Relaxed structures: amorphous Si73Al27 oxynitride with 64% N

A learned potential made each cell by melting and quenching, and DFT then relaxed it at 0 K.

A cell of the glass, with its volume free (Al11N37O21Si30), relaxed in r2SCAN+rVV10:
99
Lattice="10.2397 0 0 0 10.2397 0 0 0 10.2397" pbc="T T T"
Al 0.039 0.446 0.027
O 5.888 0.984 0.011
Si 9.726 7.751 0.097
N 6.137 8.136 0.076
Al 7.978 5.156 0.26
O 2.787 8.642 0.283
N 8.671 1.172 0.368
Si 0.776 5.448 0.765
N 7.386 3.219 0.921
N 4.23 4.558 1.049
O 2.337 2.422 1.126
O 6.522 5.803 1.187
N 9.436 5.32 1.276
O 9.326 8.472 1.51
Si 6.066 7.383 1.559
Si 8.632 2.204 1.698
O 0.657 0.533 1.773
Si 3.256 8.679 1.842
Al 6.092 4.082 1.961
O 10.068 2.916 2.147
N 1.898 5.769 2.09
Si 3.61 5.805 2.105
N 4.376 7.344 2.118
O 4.002 10.127 2.138
Al 3.483 3.338 2.297
O 5.064 2.444 2.351
Si 1.216 2.079 2.622
N 1.874 8.561 2.842
N 7.161 7.607 2.936
Si 4.858 0.931 3.039
Al 9.356 4.816 3.017
Si 8.826 8.035 2.997
O 8.383 1.517 3.161
Si 0.784 9.799 3.176
O 2.119 3.198 3.342
O 9.726 6.681 3.305
N 7.392 4.682 3.376
Al 1.244 6.949 3.443
O 6.247 0.193 3.455
O 4.088 4.91 3.467
N 1.357 0.919 4.011
Si 7.128 6.25 3.995
N 9.56 9.257 4.021
Si 7.372 1.014 4.317
N 4.082 1.46 4.462
N 9.713 4.067 4.688
N 6.731 2.414 4.999
Al 7.898 3.813 4.993
Si 2.652 0.777 5.105
O 5.86 6.1 5.078
Al 3.851 5.106 5.3
N 8.235 6.589 5.305
N 1.059 7.2 5.269
Si 5.174 2.221 5.612
N 7.925 0.286 5.801
N 3.044 9.454 5.786
Si 9.362 9.625 5.769
O 3.611 6.748 5.89
Si 0.561 4.164 5.979
N 2.249 4.255 5.971
Si 9.822 6.746 6.07
Si 2.44 7.805 6.125
N 4.666 3.663 6.306
Si 6.92 6.254 6.357
O 7.296 4.576 6.627
N 0.313 0.091 6.833
N 5.323 0.888 6.759
N 2.65 1.542 6.789
N 9.365 8.217 6.92
Si 3.167 3.296 7.044
N 10.178 5.448 7.096
Si 3.931 10.196 7.106
Si 6.967 0.806 7.213
N 0.207 2.99 7.267
Si 0.994 1.499 7.514
N 6.63 7.216 7.609
N 1.904 8.03 7.811
Si 0.464 8.913 7.855
Si 7.044 3.909 8.131
N 7.243 2.22 8.239
Al 7.989 8.195 8.308
O 7.165 9.821 8.321
Si 10.123 4.314 8.36
N 4.215 9.251 8.458
N 3.313 3.422 8.809
O 8.516 4.385 8.908
N 5.936 4.783 9.045
Si 3.138 7.975 9.046
Al 5.701 6.749 9.062
N 1.224 1.392 9.2
N 3.883 6.426 9.188
N 9.959 9.12 9.355
Si 4.238 4.75 9.522
Al 5.682 9.674 9.511
O 8.482 6.971 9.598
Si 1.974 2.819 9.784
N 0.926 4.217 9.756
Si 7.23 1.84 9.986
O 0.827 6.873 10.175

A cell of the glass, with its volume free (Al11N37O21Si30), relaxed in r2SCAN+rVV10:
99
Lattice="10.2586 0 0 0 10.2586 0 0 0 10.2586" pbc="T T T"
Al 3.736 5.124 0.199
O 8.672 1.361 0.444
O 6.262 6.146 0.376
Al 0.313 1.712 0.502
O 2.015 8.551 0.478
O 0.459 5.871 0.668
Si 6.025 2.808 0.763
Si 9.36 6.992 0.818
N 5.981 1.028 0.887
N 4.469 3.543 0.861
Si 3.35 7.814 0.855
Al 7.69 10.247 1.004
N 9.742 8.688 1.06
O 4.327 8.856 1.523
O 1.651 2.804 1.593
Si 6.938 5.491 1.721
N 3.169 6.27 1.685
N 7.077 3.755 1.797
O 8.39 6.272 1.967
Al 4.804 0.198 2.089
Si 3.36 2.992 2.058
O 0.331 0.923 2.261
Al 1.395 5.845 2.262
N 3.688 1.476 2.695
Al 9.793 9.601 2.722
O 8.005 10.199 2.781
Si 0.639 2.479 3.006
N 5.839 5.904 2.95
Si 4.119 5.9 3.1
O 0.99 7.311 3.058
N 9.318 2.985 3.316
Si 7.671 3.118 3.279
N 3.433 4.269 3.302
N 0.858 4.544 3.437
N 5.477 9.739 3.684
N 6.621 1.979 3.942
Si 6.897 0.313 3.99
Si 3.053 1.263 4.284
N 1.711 2.318 4.345
N 3.874 7.162 4.275
Si 2.158 4.012 4.445
Si 9.613 4.504 4.358
N 9.643 8.844 4.371
Si 4.154 8.957 4.411
N 7.725 4.483 4.51
Si 6.34 5.505 4.53
Si 0.32 7.427 4.533
N 2.664 9.847 4.499
O 9.65 6.125 4.808
O 5.199 4.534 5.142
Al 5.482 2.817 5.169
O 4.104 1.821 5.413
O 7.692 0.082 5.558
N 6.271 6.841 5.572
Si 4.606 7.149 5.828
N 1.348 7.727 5.89
Si 9.121 9.32 5.918
N 9.634 3.671 5.963
N 2.039 4.67 5.973
O 4.631 8.806 5.998
Si 1.692 9.433 5.952
Si 8.022 4.124 6.335
N 0.181 0.014 6.481
N 6.745 2.909 6.647
Si 0.772 3.949 6.89
Al 2.006 6.288 6.86
Si 7.311 6.923 6.875
Al 7.281 1.122 6.996
N 8.52 8.105 6.952
N 2.479 0.033 7.208
N 3.782 6.684 7.228
N 7.982 5.475 7.281
N 1.442 2.565 7.699
Si 1.02 0.828 7.809
N 5.615 0.982 7.977
N 0.579 5.413 7.992
Si 3.883 0.326 8.055
O 8.548 1.55 8.109
Si 5.797 2.775 8.118
O 4.357 3.538 8.071
Al 9.581 6.897 8.053
O 6.18 7.279 8.282
Si 4.469 7.619 8.425
Si 2.859 2.987 8.641
O 0.519 8.041 8.739
N 4.336 9.2 8.903
O 3.369 1.499 9.151
N 0.72 0.43 9.483
Si 8.457 2.484 9.463
N 6.797 3.084 9.477
N 2.334 4.273 9.647
Si 0.66 4.676 9.593
N 8.595 6.738 9.618
Al 5.749 10.139 9.619
O 3.957 6.856 9.805
Si 7.059 7.354 9.769
N 9.88 3.345 9.881
Si 0.647 9.051 9.981
N 6.958 8.954 10.229

A cell of the glass, with its volume free (Al11N37O21Si30), relaxed in r2SCAN+rVV10:
99
Lattice="10.3588 0 0 0 10.3588 0 0 0 10.3588" pbc="T T T"
N 2.06 3.19 0.126
Si 6.776 6.489 0.243
Si 6.726 3.474 0.323
Si 0.645 6.569 0.348
O 8.057 2.514 0.413
N 2.263 5.702 0.42
O 9.084 9.878 0.407
Si 3.62 6.746 0.651
N 3.852 0.773 0.811
N 5.171 6.037 0.878
N 7.45 7.671 1.265
Si 5.04 10.035 1.283
N 0.006 1.978 1.468
Si 2.302 4.31 1.498
Si 8.866 2.796 1.775
Al 2.561 0.283 2.021
N 0.12 6.69 1.969
O 3.09 7.466 1.967
Al 9.553 0.273 2.07
N 6.335 3.528 2.051
Si 5.272 4.924 2.23
O 0.928 9.839 2.18
N 6.541 10.111 2.164
N 3.732 4.28 2.413
N 8.842 4.356 2.496
Si 7.426 8.625 2.633
N 1.086 4.165 2.683
Al 0.333 8.29 2.804
Si 10.19 5.307 2.928
N 3.952 9.67 2.894
N 8.413 1.687 2.99
N 2.359 1.774 3.006
Si 0.874 2.477 3.028
O 9.053 9.117 2.952
Al 6.659 1.255 3.262
Si 7.396 4.199 3.411
Al 3.436 8.006 3.543
Al 3.578 2.91 3.618
N 6.254 5.45 3.572
N 5.049 1.818 4.181
O 1.621 7.976 4.167
N 6.987 8.081 4.177
Si 4.293 0.179 4.319
N 0.156 1.946 4.48
O 4.485 7.102 4.529
N 10.15 5.891 4.558
Si 6.039 6.708 4.706
O 7.498 0.46 4.752
Si 8.81 1.861 4.894
N 7.854 3.499 4.965
Si 1.222 6.735 5.155
O 2.466 5.713 5.33
Si 6.879 9.384 5.294
N 3.061 0.323 5.446
N 3.065 3.062 5.534
N 5.236 9.644 5.474
Al 1.662 1.492 5.559
Si 4.742 2.553 5.862
O 5.498 3.95 6.091
Si 10.046 5.413 6.243
Si 2.353 4.414 6.343
N 6.692 6.192 6.27
Si 7.098 4.353 6.407
O 0.696 4.134 6.462
N 8.978 1.267 6.579
O 0.532 6.819 6.648
N 7.613 8.912 6.747
Si 4.233 10.347 6.681
O 1.194 0.837 7.106
N 5.178 1.452 7.085
O 8.771 5.195 7.2
Si 6.835 7.491 7.474
Si 8.457 10.206 7.467
N 7.394 3.237 7.753
O 5.309 7.987 7.786
O 2.744 4.738 7.866
Si 8.722 2.165 8.044
N 3.442 9.752 8.078
Si 2.177 0.58 8.334
Si 6.264 1.989 8.319
O 9.645 9.432 8.307
O 2.981 1.949 8.531
N 7.599 0.826 8.651
O 10.025 2.558 9.021
Al 8.669 5.585 9.014
Si 4.466 8.716 8.977
N 7.522 7.278 9.072
Al 1.699 4.688 9.244
N 0.039 5.497 9.553
N 5.541 2.697 9.721
O 3.503 7.629 9.676
Si 0.008 9.526 9.749
N 1.172 0.433 9.782
Al 3.794 2.189 10.046
Si 0.731 2.062 10.217
N 7.384 4.969 10.183
O 0.688 8.122 10.166
N 5.559 9.238 10.191
Al 7.432 9.002 10.254

A cell of the glass, with its volume free (Al11N37O21Si30), relaxed in r2SCAN+rVV10:
99
Lattice="10.5777 0 0 0 10.5777 0 0 0 10.5777" pbc="T T T"
Al 5.082 1.784 0.009
O 8.077 3.681 0.071
N 6.82 0.878 0.154
O 2.382 4.271 0.231
O 8.031 9.157 0.164
N 0.513 10.483 0.232
Si 0.882 3.705 0.286
O 10.499 5.048 0.305
Si 4.133 8.021 0.326
Al 9.199 10.533 0.273
Si 8.715 7.627 0.373
N 10.562 2.602 1.277
O 2.319 1.669 1.438
N 5.806 5.009 1.424
Si 0.812 1.06 1.634
Al 8.941 3.601 1.645
N 4.837 2.209 1.752
O 8.832 0.464 1.87
O 8.976 7.355 1.915
Si 7.255 0.862 2.01
N 4.291 7.759 1.996
Si 5.844 3.474 2.2
Si 5.435 6.42 2.354
N 7.441 2.586 2.491
Si 3.387 2.052 2.619
O 0.792 0.11 2.924
O 6.498 10.336 2.926
N 8.438 4.888 2.954
Si 8.312 6.61 3.212
N 6.676 7.18 3.229
O 3.19 3.511 3.38
O 4.168 5.95 3.416
Si 3.305 7.562 3.533
N 1.698 7.342 3.662
O 3.171 0.922 3.758
Si 7.498 3.808 3.893
N 5.785 3.9 3.869
Al 5.928 8.853 3.882
Si 4.239 4.476 4.141
Si 1.591 0.63 4.299
O 0.923 2.111 4.398
O 0.53 5.021 4.539
Si 0.489 6.61 4.469
N 9.367 7.132 4.491
N 4.237 8.458 4.679
Al 0.691 3.527 5.332
O 7.979 3.68 5.397
Si 8.132 10.189 5.429
N 6.789 9.192 5.474
N 1.563 10.143 5.535
O 3.94 4.926 5.609
N 8.128 1.083 6.109
Si 9.294 7.729 6.099
N 9.329 9.416 6.325
O 0.262 7.071 6.396
Si 3.967 8.456 6.389
Si 8.454 2.661 6.581
N 1.982 3.59 6.713
O 2.722 7.464 6.736
N 10.094 2.989 6.759
Si 3.548 4.074 6.917
Si 6.759 8.482 7.077
Si 1.734 10.189 7.129
N 4.658 2.78 7.21
N 8.017 7.257 7.16
N 5.256 7.679 7.317
N 3.555 9.921 7.484
Si 0.903 2.759 7.631
Si 1.382 7.413 7.607
Al 8.654 0.022 7.696
Al 3.665 1.335 7.777
N 1.57 1.148 7.94
N 7.467 2.812 7.965
Si 5.936 3.513 8.136
N 3.862 5.108 8.153
N 0.996 9.014 8.224
N 7.112 9.723 8.261
N 6.446 5.253 8.397
Si 4.984 6.33 8.405
O 9.488 5.551 8.512
Si 7.971 6.157 8.452
N 1.449 6.285 8.874
N 9.215 0.905 9.228
O 0.684 2.959 9.334
Si 3.834 9.893 9.339
Al 0.454 1.131 9.412
N 3.944 0.969 9.515
Al 7.891 2.216 9.627
Si 10.547 6.133 9.635
Al 2.943 5.477 9.658
O 5.677 3.279 9.788
Si 6.684 9.847 9.892
N 4.388 6.611 10.016
Si 1.039 8.93 10
N 7.713 6.579 10.115
N 5.185 9.181 10.172
N 10.301 7.755 10.263
N 2.731 8.881 10.298
Al 6.704 4.951 10.407

A cell of the glass, with its volume free (Al11N37O21Si30), relaxed in r2SCAN+rVV10:
99
Lattice="10.3479 0 0 0 10.3479 0 0 0 10.3479" pbc="T T T"
N 3.491 10.157 0.022
Si 6.3 2.087 0.056
Al 1.67 9.9 0.09
Al 7.731 7.51 0.272
O 9.141 6.592 0.836
Si 8.434 0.087 0.911
N 4.816 2.308 0.902
Si 4.539 0.636 0.981
N 7.709 1.691 0.974
O 1.205 1.028 1.077
Si 5.052 6.056 1.163
O 6.547 6.58 1.172
N 7.351 9.109 1.197
N 2.716 4.091 1.327
O 1.573 8.545 1.268
Si 8.794 3.063 1.425
O 0.1 4.771 1.779
Si 4.053 3.346 1.968
O 5.191 4.601 2.199
N 4.086 7.125 2.155
N 9.613 10.063 2.157
O 7.978 4.348 2.254
Si 2.392 7.675 2.282
Si 1.59 4.685 2.44
N 5.209 0.162 2.458
Si 0.41 1.015 2.47
Al 9.117 5.84 2.471
Si 6.468 9.392 2.57
N 9.475 2.203 2.803
O 1.65 6.307 2.798
Al 6.567 4.164 3.337
N 3.902 2.447 3.431
O 8.818 7.472 3.362
Si 9.214 9.071 3.446
Si 5.215 1.405 3.737
N 6.654 2.333 3.717
N 2.803 8.586 3.748
N 1.563 3.73 3.826
Si 4.223 7.63 3.828
N 1.499 0.868 3.852
Si 8.188 1.569 3.858
O 5.794 8.4 3.91
N 7.583 10.033 3.891
Si 2.386 2.324 4.294
O 9.539 5.341 4.299
N 0.113 8.905 4.567
Si 1.666 9.622 4.59
N 6.64 5.461 4.653
Al 9.97 7.181 5.029
Si 6.333 9.599 5.133
N 5.037 0.384 5.176
N 4.117 6.588 5.168
O 8.864 1.402 5.318
Al 0.838 4.534 5.296
Si 8.183 5.312 5.395
O 1.167 6.41 5.498
O 8.151 3.744 5.787
Si 5.449 5.661 5.89
N 2.987 2.159 6
O 2.606 4.659 6.023
Si 2.688 6.308 6.127
N 2.291 9.844 6.22
Si 3.667 0.594 6.302
N 8.719 6.657 6.262
Si 9.15 2.616 6.395
N 0.321 3.291 6.515
O 6.783 8.988 6.505
N 5.089 4.219 6.779
Si 3.552 3.606 6.921
N 5.809 6.522 7.339
O 9.889 9.833 7.27
Si 1.194 9.806 7.632
N 2.753 6.744 7.726
O 4.271 0.588 7.795
Al 1.414 2.564 7.795
Si 6.538 8.007 7.832
N 8.721 2.038 7.96
Si 8.762 6.415 7.963
N 7.944 4.943 8.217
Si 9.632 0.667 8.424
N 2.816 3.518 8.448
Al 6.081 4.748 8.354
N 1.021 0.957 8.534
Al 4.366 6.92 8.543
N 10.296 6.223 8.587
N 5.186 8.539 8.737
Si 1.404 7.026 8.794
N 7.867 7.672 8.79
N 1.462 8.733 8.922
Si 8.256 3.453 8.955
Si 4.591 10.022 9.091
N 6.578 3.224 9.302
O 9.115 10.311 9.8
Al 2.955 4.648 9.89
N 4.588 5.623 9.893
O 5.8 0.509 9.984
O 1.743 5.996 10.134
N 9.357 3.653 10.262
Al 10.207 5.399 10.301
